Relaxed structures: F-43m InAs(110) on I4/m Ba2CaWO6(112)

2 cells of InAs(110) on 1 of Ba2CaWO6(112), with [001] along [11-1]; the film is strained by −2.7% and −2.7% in the plane and +2.2% along its normal. The learned potential PET-MAD placed the film on the substrate, for up to three pairs of terminations. DFT then relaxed up to 6 Å on each side of the interface, with the rest of the substrate held and the rest of the film rigid, and the same atoms of each slab alone.

The interface (22 As, 14 Ba, 7 Ca, 22 In, 42 O and 7 W atoms), relaxed in r2SCAN+rVV10:
114
Lattice="5.9258 0 0 0 8.3789 0 0 0 57.6" pbc="T T F"
O 4.606 4.196 6.7
O 2.257 8.37 6.652
Ca 0.295 8.373 7.58
Ba 3.056 2.011 7.678
Ba 3.057 6.352 7.685
O 0.136 2.302 7.833
O 0.151 6.066 7.851
W 5.855 4.183 8.001
O 1.758 4.173 8.613
O 4.311 8.374 9.307
O 1.525 0.033 9.472
O 4.895 4.179 9.519
O 3.018 1.917 10.747
Ca 2.935 4.186 10.698
O 2.953 6.454 10.692
W 2.965 8.373 10.684
Ba 5.922 1.959 10.815
Ba 0.003 6.404 10.817
O 1.609 0 12.089
O 4.326 8.325 12.089
O 1.363 4.189 12.335
O 4.572 4.244 12.336
Ca 0.004 0 13.694
Ba 2.967 2.095 13.694
O 5.892 2.269 13.656
W 0.004 4.189 13.694
O 0.042 6.11 13.732
Ba 2.967 6.284 13.694
O 1.362 4.135 15.052
O 4.571 4.189 15.052
O 4.325 0 15.298
O 1.608 0.054 15.299
O 2.928 6.458 16.619
W 2.966 0 16.657
O 3.004 1.921 16.695
Ba 0.003 2.095 16.657
Ca 2.966 4.189 16.657
Ba 0.003 6.284 16.657
O 1.607 0 18.015
O 4.324 8.325 18.015
O 1.361 4.189 18.261
O 4.57 4.244 18.261
Ca 0.002 0 19.62
Ba 2.965 2.095 19.62
O 5.89 2.269 19.581
W 0.002 4.189 19.62
Ba 2.965 6.284 19.62
O 0.04 6.11 19.658
O 1.36 4.135 20.978
O 4.569 4.189 20.978
O 4.323 0 21.224
O 1.606 0.054 21.224
Ba 0.013 1.96 22.456
Ba 0.019 6.443 22.464
W 2.977 0.009 22.638
O 2.972 1.926 22.626
Ca 2.994 4.195 22.625
O 2.917 6.467 22.571
O 0.916 4.199 23.602
O 4.388 8.357 23.884
O 1.647 0.004 24.038
O 4.079 4.205 24.78
O 5.783 2.309 25.241
W 0.058 4.197 25.174
O 5.797 6.084 25.255
Ca 5.787 0.007 25.674
Ba 2.913 2.034 25.696
Ba 2.907 6.362 25.71
O 1.404 4.19 26.36
O 3.892 0.01 26.906
As 0.508 1.987 28.476
As 0.507 6.408 28.478
In 4.73 0.01 28.841
In 5.241 4.197 29.086
In 1.713 2.084 30.811
As 3.29 4.198 30.838
In 1.713 6.312 30.812
As 3.252 0.009 30.954
In 4.755 0.01 33.1
As 0.335 2.13 33.057
In 4.685 4.199 33.073
As 0.334 6.268 33.058
As 3.281 0.009 35.27
In 1.747 2.104 35.27
As 3.281 4.199 35.27
In 1.747 6.293 35.27
In 4.71 0.009 37.47
As 0.318 2.104 37.47
In 4.71 4.199 37.47
As 0.318 6.294 37.47
As 3.281 0.009 39.669
In 1.747 2.104 39.67
As 3.281 4.199 39.669
In 1.747 6.293 39.67
In 4.71 0.009 41.869
As 0.318 2.104 41.869
In 4.71 4.199 41.869
As 0.318 6.294 41.869
As 3.281 0.009 44.069
In 1.747 2.104 44.069
As 3.281 4.199 44.069
In 1.747 6.293 44.069
In 4.735 0.013 46.229
In 4.735 4.202 46.229
As 0.351 2.108 46.292
As 0.351 6.297 46.292
As 3.274 0.017 48.42
As 3.274 4.206 48.42
In 1.734 2.111 48.555
In 1.734 6.301 48.555
In 5.16 0.016 50.188
In 5.16 4.206 50.188
As 0.553 2.111 50.938
As 0.553 6.3 50.938

The strained slab of F-43m InAs(110) alone (22 As and 22 In atoms), relaxed in r2SCAN+rVV10:
44
Lattice="5.9258 0 0 0 8.3789 0 0 0 35.84" pbc="T T F"
As 0.649 2.113 6.637
As 0.649 6.303 6.637
In 5.262 0.018 7.393
In 5.262 4.208 7.393
In 1.833 2.112 9.012
In 1.833 6.301 9.012
As 3.379 0.017 9.172
As 3.379 4.207 9.172
As 0.459 2.109 11.287
As 0.459 6.298 11.287
In 4.841 0.014 11.358
In 4.841 4.204 11.358
As 3.382 0.011 13.519
In 1.849 2.105 13.519
As 3.382 4.2 13.519
In 1.849 6.295 13.519
In 4.812 0.01 15.719
As 0.419 2.105 15.719
In 4.812 4.2 15.719
As 0.419 6.295 15.719
As 3.382 0.011 17.918
In 1.849 2.105 17.919
As 3.382 4.2 17.918
In 1.849 6.295 17.919
In 4.812 0.01 20.119
As 0.419 2.105 20.118
In 4.812 4.2 20.119
As 0.419 6.295 20.118
As 3.382 0.011 22.318
In 1.849 2.105 22.318
As 3.382 4.2 22.318
In 1.849 6.295 22.318
In 4.837 0.014 24.479
As 0.453 2.109 24.542
In 4.837 4.204 24.479
As 0.453 6.298 24.542
As 3.376 0.018 26.669
As 3.376 4.207 26.669
In 1.836 2.112 26.805
In 1.836 6.302 26.805
In 5.262 0.018 28.437
In 5.262 4.207 28.437
As 0.655 2.112 29.187
As 0.655 6.301 29.187

The interface (22 As, 14 Ba, 7 Ca, 22 In, 42 O and 7 W atoms), relaxed in r2SCAN+rVV10:
114
Lattice="5.9258 0 0 0 8.3789 0 0 0 57.6" pbc="T T F"
O 1.465 4.168 6.584
O 4.47 4.214 6.584
W 0.003 4.184 7.646
O 5.894 2.238 7.837
Ba 2.973 2.39 7.933
Ba 2.961 5.981 7.931
O 0.042 6.133 7.852
Ca 0.005 8.377 7.916
O 1.362 4.155 9.221
O 4.578 4.201 9.219
O 1.643 0.049 9.324
O 4.29 8.356 9.324
Ba 0.008 2.188 10.704
Ba 0.006 6.189 10.707
O 2.92 6.461 10.721
O 3.009 1.911 10.774
Ca 2.969 4.187 10.795
W 2.968 8.374 10.755
O 1.609 0 12.101
O 4.326 8.325 12.101
O 1.363 4.189 12.347
O 4.572 4.244 12.347
Ca 0.004 0 13.705
Ba 2.967 2.095 13.705
O 5.892 2.269 13.667
W 0.004 4.189 13.705
O 0.042 6.11 13.744
Ba 2.967 6.284 13.705
O 1.362 4.135 15.064
O 4.571 4.189 15.064
O 4.325 0 15.31
O 1.608 0.054 15.31
O 2.928 6.458 16.63
W 2.966 0 16.668
O 3.004 1.921 16.706
Ba 0.003 2.095 16.668
Ca 2.966 4.189 16.668
Ba 0.003 6.284 16.668
O 1.607 0 18.027
O 4.324 8.325 18.027
O 1.361 4.189 18.273
O 4.57 4.244 18.273
Ca 0.002 0 19.631
Ba 2.965 2.095 19.631
O 5.89 2.269 19.593
W 0.002 4.189 19.631
Ba 2.965 6.284 19.631
O 0.04 6.11 19.669
O 1.36 4.135 20.99
O 4.569 4.189 20.99
O 4.323 0 21.236
O 1.606 0.054 21.236
Ca 2.954 4.196 22.534
W 2.97 0.01 22.581
O 2.99 1.921 22.592
Ba 5.92 2.158 22.614
Ba 5.918 6.232 22.617
O 2.927 6.474 22.551
O 1.64 0.014 24.02
O 1.269 4.192 24.035
O 4.311 8.358 24.009
O 4.497 4.214 24.151
Ba 2.99 6.096 25.349
Ba 2.996 2.302 25.351
O 5.854 2.267 25.416
O 5.882 6.129 25.426
Ca 0.048 0.008 25.546
W 0.027 4.199 25.592
O 1.51 4.189 26.61
O 4.547 4.202 26.857
As 2.201 1.947 28.591
As 2.199 6.447 28.591
In 3.558 4.198 28.744
In 3.613 0.007 29.476
As 5.282 4.198 30.824
In 0.985 2.171 30.914
In 0.986 6.224 30.915
As 5.486 0.008 31.188
In 4.008 4.199 33.134
As 2.398 2.149 33.151
As 2.399 6.249 33.151
In 3.87 0.01 33.251
As 5.382 0.009 35.371
In 0.99 2.104 35.371
As 5.382 4.199 35.371
In 0.99 6.293 35.371
In 3.953 0.009 37.571
As 2.419 2.104 37.57
In 3.953 4.199 37.571
As 2.419 6.293 37.57
As 5.382 0.009 39.77
In 0.99 2.104 39.77
As 5.382 4.199 39.77
In 0.99 6.293 39.77
In 3.953 0.009 41.97
As 2.419 2.104 41.97
In 3.953 4.199 41.97
As 2.419 6.293 41.97
As 5.382 0.009 44.169
In 0.99 2.104 44.17
As 5.382 4.199 44.169
In 0.99 6.293 44.17
In 3.928 0.013 46.33
In 3.928 4.202 46.33
As 2.386 2.108 46.393
As 2.386 6.297 46.393
As 5.388 0.017 48.521
As 5.388 4.206 48.521
In 1.003 2.111 48.656
In 1.003 6.301 48.656
In 3.503 0.016 50.289
In 3.503 4.206 50.289
As 2.184 2.111 51.038
As 2.184 6.3 51.038
